Relaxed structures: Fm-3m TiN(100) on Cmcm BaZnOS(010)

8 cells of TiN(100) on 3 of BaZnOS(010), with [011] along [001]; the film is strained by +1.8% and −1.5% in the plane and +0.1% along its normal. The learned potential PET-MAD placed the film on the substrate, for up to three pairs of terminations. DFT then relaxed up to 6 Å on each side of the interface, with the rest of the substrate held and the rest of the film rigid, and the same atoms of each slab alone.

The strained slab of Fm-3m TiN(100) alone (48 N and 48 Ti atoms), relaxed in r2SCAN+rVV10:
96
Lattice="0 6.0943 0 -11.7958 0 0 0 0 24" pbc="T T F"
N -9.349 0.08 6.686
N -6.4 0.08 6.686
N -3.451 0.08 6.686
N -0.502 0.08 6.686
N -9.349 3.127 6.686
N -6.4 3.127 6.686
N -3.451 3.128 6.686
N -0.502 3.127 6.686
Ti -10.823 1.603 6.855
Ti -7.874 1.604 6.854
Ti -4.925 1.604 6.855
Ti -1.976 1.604 6.855
Ti -10.824 4.651 6.854
Ti -7.875 4.651 6.855
Ti -4.926 4.651 6.854
Ti -1.977 4.651 6.855
N -10.823 1.604 8.827
N -7.874 1.604 8.827
N -4.925 1.604 8.827
N -1.976 1.604 8.827
N -10.823 4.651 8.826
N -7.874 4.651 8.827
N -4.925 4.651 8.826
N -1.976 4.651 8.827
Ti -9.348 0.08 8.864
Ti -6.4 0.081 8.864
Ti -3.451 0.081 8.864
Ti -0.502 0.08 8.864
Ti -9.349 3.128 8.863
Ti -6.4 3.128 8.864
Ti -3.451 3.127 8.864
Ti -0.502 3.128 8.864
Ti -10.823 1.604 10.918
Ti -7.874 1.604 10.918
Ti -4.925 1.604 10.918
Ti -1.976 1.604 10.918
Ti -10.823 4.651 10.917
Ti -7.874 4.651 10.918
Ti -4.925 4.651 10.918
Ti -1.976 4.651 10.918
N -9.348 0.08 10.972
N -6.399 0.081 10.972
N -3.45 0.08 10.972
N -0.502 0.081 10.972
N -9.349 3.128 10.972
N -6.399 3.127 10.972
N -3.45 3.128 10.972
N -0.501 3.127 10.972
N -10.822 1.604 13.043
N -7.873 1.604 13.043
N -4.924 1.604 13.043
N -1.975 1.604 13.043
N -10.822 4.651 13.043
N -7.873 4.651 13.043
N -4.924 4.651 13.043
N -1.975 4.651 13.043
Ti -9.35 0.081 13.072
Ti -6.401 0.081 13.072
Ti -3.452 0.081 13.072
Ti -0.503 0.081 13.072
Ti -9.35 3.128 13.072
Ti -6.401 3.128 13.072
Ti -3.452 3.128 13.072
Ti -0.503 3.128 13.072
N -9.347 0.08 15.171
N -6.398 0.08 15.171
N -3.449 0.08 15.171
N -0.5 0.08 15.171
Ti -10.823 1.603 15.152
Ti -7.875 1.603 15.152
Ti -4.926 1.603 15.152
Ti -1.977 1.603 15.152
N -9.347 3.127 15.171
N -6.398 3.127 15.171
N -3.449 3.127 15.171
N -0.5 3.127 15.171
Ti -10.823 4.65 15.152
Ti -7.875 4.65 15.152
Ti -4.926 4.65 15.152
Ti -1.977 4.65 15.152
Ti -9.347 0.079 17.15
Ti -6.398 0.079 17.15
Ti -3.449 0.079 17.15
Ti -0.5 0.079 17.15
Ti -9.347 3.126 17.15
Ti -6.398 3.126 17.15
Ti -3.449 3.126 17.15
Ti -0.5 3.126 17.15
N -10.82 1.605 17.33
N -7.872 1.605 17.33
N -4.923 1.605 17.33
N -1.974 1.605 17.33
N -10.82 4.652 17.33
N -7.872 4.652 17.33
N -4.923 4.652 17.33
N -1.974 4.652 17.33
